Relaxed point defects in RhEr2K3S6 (C2/m)

Each is one defect in a periodic cell, named by the atoms that it adds and removes. Nearby atoms may have rearranged, and its site needn't be the most stable one. Unless it was free, the lattice is the bulk crystal's, which may come from another functional.

Rh in place of one S atom (Er8K12Rh5S23, charge +1, atomic moments summing to 1.8 μB), loosely relaxed in r2SCAN:
48
Lattice="-5.5864 5.7861 7.2962 -5.5864 -5.7861 7.2962 7.7595 5.7861 7.2956" pbc="T T T"
K -1.136 1.966 3.708
S -0.206 -0.01 5.917
S 0.037 4.01 5.92
S -3.26 -1.631 5.958
S -3.276 1.797 5.951
Rh -4.258 -3.567 6.318
Er 1.062 1.935 7.313
Er -5.588 2.046 7.321
Er 4.448 3.862 7.318
Rh 1.093 5.779 7.325
Rh -2.264 -0.014 7.365
Er -2.24 3.812 7.399
S -1.223 -1.791 8.719
S 2.093 4.017 8.692
S -4.325 0.005 8.755
S -1.183 1.8 8.777
S -4.553 3.964 8.818
S -0.921 5.685 8.833
S 5.658 5.732 8.828
K 3.233 2.016 10.698
K -3.334 -1.906 11.029
K -6.783 0.034 11.015
K -0.015 0.007 10.985
K -3.319 1.986 10.951
K -6.741 3.742 11.004
K 0.032 3.718 11.029
K -3.373 5.76 11.014
K 3.234 5.819 10.967
K -0.083 7.771 10.952
S 1.015 9.627 13.087
S -2.45 0.006 13.237
S -5.406 1.78 13.169
S -2.135 3.97 13.232
S 0.815 5.862 13.17
S -2.216 7.536 13.235
S -9.214 -0.048 13.35
S 1.181 1.692 13.371
Er -4.425 3.914 14.604
Rh -1.179 5.781 14.622
Rh 2.05 11.316 14.622
Er -7.449 1.821 14.685
Er -1.174 1.866 14.697
Er 1.926 4.152 14.669
S -3.516 1.787 16.007
S -3.225 5.779 16.022
S -0.133 7.554 15.993
S -0.226 3.988 16.114
K -2.339 3.801 18.324

Rh in place of one S atom (Er8K12Rh5S23, charge +3), loosely relaxed in r2SCAN:
48
Lattice="-5.5864 5.7861 7.2962 -5.5864 -5.7861 7.2962 7.7595 5.7861 7.2956" pbc="T T T"
K -1.147 1.966 3.712
S -3.19 -1.604 5.948
S -0.214 -0.015 5.904
S -3.281 1.796 5.944
S 0.029 4.019 5.924
Rh -4.245 -3.463 6.21
Rh -2.265 -0.026 7.335
Er 1.06 1.919 7.295
Rh 1.086 5.779 7.329
Er -5.565 1.981 7.367
Er -2.206 3.793 7.397
Er 4.37 3.832 7.352
S -1.218 -1.784 8.722
S -1.214 1.773 8.747
S 2.059 4.016 8.693
S -4.315 -0.031 8.75
S -4.557 3.985 8.772
S -0.912 5.684 8.84
S 5.688 5.718 8.784
K 3.219 2.002 10.632
K -3.344 -1.928 11.042
K -6.776 0.03 11.015
K -0.023 0.019 10.973
K -3.332 1.975 10.963
K -6.711 3.728 10.969
K 0.026 3.72 11.024
K -3.343 5.738 11.028
K 3.234 5.809 10.955
K -0.051 7.814 10.976
S -2.449 -0.007 13.229
S -5.423 1.776 13.181
S -2.114 3.953 13.236
S 0.825 5.877 13.186
S -2.188 7.53 13.235
S 1.071 9.722 13.203
S -9.289 0.063 13.374
S 1.285 1.656 13.401
Er -4.417 3.915 14.588
Rh -1.177 5.774 14.627
Rh 2.038 11.311 14.597
Er -7.413 1.819 14.729
Er -1.249 1.855 14.71
Er 1.853 4.163 14.728
S -3.527 1.782 16.02
S -3.23 5.772 16.004
S -0.127 7.54 15.993
S -0.266 3.974 16.129
K -2.356 3.81 18.317

Rh in place of one S atom (Er8K12Rh5S23, charge +5), loosely relaxed in r2SCAN:
48
Lattice="-5.5864 5.7861 7.2962 -5.5864 -5.7861 7.2962 7.7595 5.7861 7.2956" pbc="T T T"
K -1.155 1.958 3.677
S -3.302 -1.663 5.932
S -3.302 1.663 5.934
S -0.179 0.001 5.994
S -0.004 4.012 6.104
Er 4.488 3.86 7.311
Rh -5.401 5.784 7.329
Rh -2.223 -0.001 7.381
Er 1.194 1.825 7.412
Er -2.386 3.393 7.5
S -4.266 0 8.715
S 2.117 4.084 8.65
S 5.832 5.786 8.661
S -4.557 -3.981 8.761
S -1.149 -1.661 8.844
S -1.15 1.658 8.847
S -4.557 3.976 8.763
K -6.561 -0.003 10.618
K 3.3 5.786 10.918
K -3.415 -1.972 11.022
K -3.418 1.971 11.023
K 3.339 2.069 10.985
K -6.74 3.827 10.973
K -0.013 3.755 10.997
K -0.015 7.818 10.999
K 0.075 -0.005 11.084
K -3.523 5.786 11.081
S -9.135 -0.008 13.234
S -2.476 0 13.219
S -2.195 3.984 13.202
S 0.806 5.785 13.179
S -2.198 7.589 13.203
S 1.25 1.76 13.267
S 1.25 9.808 13.266
S -5.59 1.777 13.395
Rh -6.973 0.002 13.526
Rh -4.407 0.001 14.532
Er -1.099 1.927 14.606
Er 2.074 3.931 14.611
Rh -1.229 5.787 14.615
Er 2.074 7.64 14.609
Er -4.391 3.959 14.704
Er -7.974 2.391 14.796
S -3.469 1.703 15.947
S -0.211 4.009 15.986
S -0.211 7.562 15.986
S -3.14 5.785 16.124
K -2.246 3.708 18.279

Rh in place of one S atom (Er8K12Rh5S23, charge -1), loosely relaxed in r2SCAN:
48
Lattice="-5.5864 5.7861 7.2962 -5.5864 -5.7861 7.2962 7.7595 5.7861 7.2956" pbc="T T T"
Rh -0.01 0 0.014
K -1.129 2.005 3.675
S -3.268 -1.796 5.9
S -0.196 -0.001 5.89
S -3.269 1.796 5.9
S 0.088 4.034 5.919
Er -5.561 -1.92 7.298
Rh -2.245 0 7.301
Er -5.561 1.918 7.298
Er 1.064 1.945 7.308
Er 4.405 3.891 7.283
Er -2.242 3.965 7.346
S -4.583 -4.017 8.716
S -1.24 -1.778 8.682
S -4.289 -0.001 8.722
S -1.241 1.777 8.683
S -4.584 4.015 8.715
S 2.111 4.004 8.709
Rh -0.947 5.787 8.713
S 5.697 5.785 8.729
K 0.034 -0.001 10.922
K 3.303 2.014 10.933
K -3.363 -1.999 10.953
K -6.721 -0.003 10.956
K -3.364 1.996 10.953
K -0.023 3.731 10.987
K -6.712 3.777 10.969
K -3.386 5.782 10.972
K 3.288 5.782 10.963
K -0.021 7.842 10.99
S -9.179 0 13.146
S -2.268 -0.001 13.057
S -5.498 1.75 13.214
S 1.171 1.792 13.211
S -2.188 4.004 13.211
S 0.887 5.785 13.186
S -2.19 7.565 13.21
S 1.173 9.78 13.211
Rh -4.427 -0.001 14.549
Er -7.828 1.823 14.639
Er -1.182 1.892 14.581
Er -4.52 3.839 14.604
Rh -1.16 5.785 14.597
S -3.474 1.781 16.007
S -0.133 3.998 15.981
S -3.212 5.785 15.999
S -0.134 7.572 15.982
K -2.279 3.775 18.229

Rh in place of one S atom (Er8K12Rh5S23, charge -3, atomic moments summing to 1.6 μB), relaxed in r2SCAN:
48
Lattice="-5.5864 5.7861 7.2962 -5.5864 -5.7861 7.2962 7.7595 5.7861 7.2956" pbc="T T T"
K -1.13 2.008 3.691
S -3.272 -1.81 5.908
S -0.201 -0.002 5.903
S -3.276 1.8 5.892
S 0.076 4.041 5.927
Er 4.443 3.906 7.217
Er -5.527 -1.945 7.349
Rh -2.238 0.004 7.308
Er 1.062 1.981 7.307
Rh 7.714 5.775 7.297
Er -2.282 4.002 7.395
S -1.213 -1.761 8.691
S -4.296 0.046 8.725
S -1.238 1.78 8.691
S -4.646 3.963 8.732
S 2.147 3.999 8.703
Rh -0.925 5.748 8.652
S 5.666 5.775 8.739
S -4.512 -3.795 8.91
K 0.125 -0.002 10.907
K 3.314 2.021 10.939
K -0.117 7.693 10.931
K -3.315 -1.909 10.992
K -6.712 0.001 10.965
K -3.362 2.016 10.955
K -0.044 3.75 10.978
K -6.73 3.776 10.984
K -3.449 5.78 10.952
K 3.264 5.782 10.969
S -2.125 0.036 12.975
S 1.061 9.56 13.021
S -9.18 0.009 13.15
S -5.516 1.754 13.226
S 1.185 1.837 13.195
S -2.205 3.995 13.214
S 0.885 5.737 13.203
S -2.231 7.556 13.212
Rh -4.36 0.004 14.515
Er 2.171 7.724 14.549
Er -1.145 1.878 14.569
Er -4.517 3.813 14.609
Rh -1.167 5.782 14.608
Er -7.857 1.782 14.74
S -3.45 1.789 16.01
S -0.131 4.001 15.996
S -3.211 5.792 15.999
S -0.136 7.578 15.976
K -2.288 3.774 18.232

Rh in place of one S atom (Er8K12Rh5S23, charge +2, atomic moments summing to 0.9 μB), loosely relaxed in r2SCAN:
48
Lattice="-5.5864 5.7861 7.2962 -5.5864 -5.7861 7.2962 7.7595 5.7861 7.2956" pbc="T T T"
K -1.141 1.97 3.709
S -0.211 -0.012 5.912
S 0.038 4.015 5.926
S -3.261 -1.659 5.971
S -3.279 1.799 5.951
Rh -4.283 -3.606 6.307
Er 1.062 1.922 7.305
Rh 1.088 5.783 7.327
Rh -2.26 -0.017 7.366
Er -5.562 2.005 7.364
Er -2.218 3.802 7.395
Er 4.387 3.846 7.358
S -1.211 -1.774 8.725
S 2.064 4.017 8.703
S -4.312 -0.011 8.763
S -1.196 1.784 8.763
S -4.559 3.991 8.781
S -0.929 5.705 8.825
S 5.681 5.729 8.788
K 3.232 2.017 10.688
K -3.341 -1.921 11.036
K -6.782 0.027 11.017
K -0.019 0.01 10.974
K -3.322 1.991 10.958
K -6.735 3.743 10.998
K 0.021 3.735 11.021
K -3.359 5.76 11.019
K 3.248 5.811 10.97
K -0.064 7.802 10.961
S -2.45 -0.002 13.236
S -5.409 1.782 13.174
S -2.119 3.972 13.234
S 0.828 5.887 13.181
S -2.193 7.543 13.237
S 1.046 9.683 13.171
S -9.262 -0.049 13.329
S 1.202 1.655 13.362
Rh 2.033 11.306 14.54
Er -4.414 3.922 14.595
Rh -1.169 5.785 14.626
Er -7.433 1.86 14.701
Er -1.214 1.864 14.701
Er 1.922 4.165 14.684
S -3.522 1.788 16.015
S -3.217 5.781 16.016
S -0.127 7.552 16.003
S -0.222 3.984 16.104
K -2.346 3.784 18.296

Rh in place of one S atom (Er8K12Rh5S23, charge +4, atomic moments summing to 0.9 μB), loosely relaxed in r2SCAN:
48
Lattice="-5.5864 5.7861 7.2962 -5.5864 -5.7861 7.2962 7.7595 5.7861 7.2956" pbc="T T T"
Rh -0.009 -0.002 0.036
K -1.135 1.998 3.681
S -3.291 -1.679 5.912
S -3.293 1.678 5.913
S -0.166 -0.001 5.959
S 0.088 4.207 6.101
Rh -2.212 0 7.349
Er 1.186 1.847 7.389
Er 4.442 3.853 7.365
Er -2.366 3.425 7.457
S -4.565 -3.978 8.736
S -4.238 -0.001 8.679
S -4.564 3.975 8.737
S 2.131 4.005 8.749
S -1.137 -1.682 8.818
S -1.138 1.682 8.819
S 5.728 5.785 8.774
K -6.465 -0.005 10.579
K 3.283 5.787 10.934
K -3.385 -1.962 11.012
K 0.086 0.001 11.049
K -3.384 1.96 11.013
K 3.343 2.028 10.995
K -0.023 3.736 11.015
K -6.717 3.787 10.976
K -0.022 7.832 11.015
K -3.52 5.786 11.069
S -2.341 -0.002 13.18
S -2.192 3.979 13.207
S 0.831 5.785 13.165
S -2.192 7.592 13.208
S 1.161 1.775 13.272
S 1.159 9.794 13.271
S -9.32 -0.003 13.371
Rh -7.2 0.002 13.385
S -5.496 1.572 13.404
Rh -4.194 -0.001 14.578
Er 2.075 3.918 14.604
Rh -1.191 5.786 14.605
Er 2.076 7.653 14.604
Er -1.145 1.929 14.66
Er -4.397 3.941 14.687
Er -7.954 2.36 14.755
S -3.454 1.78 16.043
S -0.181 4.023 15.999
S -0.18 7.546 16.001
S -3.153 5.787 16.087
K -2.244 3.759 18.286

Rh in place of one S atom (Er8K12Rh5S23, charge -2, atomic moments summing to 0.7 μB), loosely relaxed in r2SCAN:
48
Lattice="-5.5864 5.7861 7.2962 -5.5864 -5.7861 7.2962 7.7595 5.7861 7.2956" pbc="T T T"
K -1.141 2.005 3.698
S -3.276 -1.81 5.908
S -0.202 -0.002 5.903
S -3.279 1.809 5.907
S 0.087 4.037 5.923
Er -5.56 -1.929 7.301
Rh -2.245 -0.001 7.309
Er -5.561 1.927 7.299
Er 1.06 1.964 7.309
Er 4.387 3.911 7.259
Rh 7.73 5.785 7.306
Er -2.233 4.004 7.405
S -4.632 -4.003 8.729
S -1.241 -1.781 8.69
S -4.296 0 8.73
S -1.242 1.778 8.689
S -4.633 4.003 8.729
S 2.127 4 8.718
Rh -0.901 5.784 8.671
S 5.68 5.785 8.727
K 0.094 0 10.889
K 3.311 2.017 10.932
K -3.36 -2.002 10.956
K -6.721 -0.002 10.96
K -3.36 2.002 10.956
K -6.726 3.777 10.992
K -0.054 3.761 10.978
K -3.415 5.785 10.96
K 3.282 5.781 10.975
K -0.052 7.807 10.977
S -2.149 0.001 12.962
S -9.186 0 13.161
S -5.5 1.748 13.218
S 1.177 1.806 13.196
S -2.207 3.995 13.212
S 0.883 5.786 13.194
S -2.208 7.576 13.21
S 1.178 9.767 13.197
Rh -4.346 -0.001 14.512
Er -1.197 1.875 14.556
Er -4.524 3.819 14.606
Rh -1.165 5.786 14.604
Er -7.818 1.781 14.7
S -3.455 1.785 16.016
S -0.133 3.991 15.979
S -3.213 5.786 15.998
S -0.135 7.578 15.977
K -2.273 3.773 18.228

Rh in place of one K atom (Er8K11Rh5S24, charge +2), loosely relaxed in r2SCAN:
48
Lattice="-5.5864 5.7861 7.2962 -5.5864 -5.7861 7.2962 7.7595 5.7861 7.2956" pbc="T T T"
K -1.149 2.102 3.624
S -0.157 -0.001 5.842
S -3.238 -1.803 5.913
S -3.24 1.801 5.913
S -0.003 4.25 5.883
Rh -2.224 0 7.277
Er 1.144 1.856 7.29
Er 4.45 3.847 7.289
Rh 1.087 5.789 7.34
Er -2.284 3.778 7.452
S -4.231 -0.001 8.633
S -4.573 -3.995 8.715
S -1.19 -1.753 8.668
S -1.188 1.751 8.667
S -4.573 3.992 8.713
S 2.121 3.984 8.672
S 5.809 5.784 8.652
S -0.98 5.786 8.769
K -3.438 -1.907 10.918
K -3.438 1.905 10.916
K 3.328 2.045 10.86
K -6.734 3.676 10.919
K -0.02 3.767 10.941
K -0.019 7.808 10.942
K -0.028 -0.002 10.976
K -3.384 5.782 10.967
K 3.316 5.785 10.951
Rh -7.165 0.003 12.568
S -9.276 -0.002 13.082
S -2.2 3.955 13.144
S 0.854 5.785 13.149
S -2.2 7.613 13.143
S -2.46 0 13.211
S -5.588 1.541 13.18
S 1.219 1.769 13.205
S 1.22 9.801 13.205
Rh -1.191 5.783 14.549
Rh -11.042 0 14.589
Er -1.136 1.936 14.585
Er -4.445 3.925 14.587
Er 2.151 3.916 14.584
Er 2.15 7.653 14.584
Er -7.871 2.006 14.749
S -0.152 4.059 15.946
S -0.154 7.51 15.944
S -3.464 1.802 15.971
S -3.211 5.784 15.983
K -2.253 3.739 18.155

Rh in place of one K atom (Er8K11Rh5S24, charge +1, atomic moments summing to 0.9 μB), loosely relaxed in r2SCAN:
48
Lattice="-5.5864 5.7861 7.2962 -5.5864 -5.7861 7.2962 7.7595 5.7861 7.2956" pbc="T T T"
K -1.138 2.125 3.627
S -0.159 -0.001 5.829
S -3.24 -1.812 5.905
S -3.24 1.811 5.906
S 0.039 4.226 5.899
Rh -2.222 -0.001 7.262
Er 1.12 1.878 7.281
Er 4.449 3.852 7.296
Er -2.277 3.802 7.433
Rh 1.134 5.787 7.355
S -4.238 -0.001 8.625
S -4.578 -3.999 8.703
S -1.193 -1.762 8.672
S -1.192 1.76 8.673
S -4.578 3.996 8.703
S 2.135 3.971 8.698
S 5.769 5.785 8.695
S -0.964 5.785 8.774
K -3.441 -1.908 10.91
K -3.44 1.906 10.909
K 3.341 2.012 10.863
K -6.726 3.657 10.922
K -0.024 3.769 10.946
K -0.024 7.806 10.945
K -0.03 -0.003 10.963
K -3.38 5.784 10.957
K 3.328 5.786 10.952
Rh -7.164 -0.001 12.62
S -9.301 -0.003 13.09
S -2.206 3.953 13.149
S 0.868 5.786 13.144
S -2.206 7.618 13.147
S -2.439 0 13.202
S -5.547 1.561 13.193
S 1.19 1.775 13.191
S 1.19 9.794 13.191
Rh -1.182 5.785 14.542
Rh -11.118 -0.002 14.581
Er -1.137 1.932 14.592
Er -4.467 3.905 14.577
Er 2.155 3.903 14.583
Er 2.153 7.667 14.583
Er -7.864 1.981 14.728
S -0.145 4.056 15.942
S -0.145 7.515 15.942
S -3.451 1.814 15.994
S -3.219 5.785 15.962
K -2.245 3.77 18.156
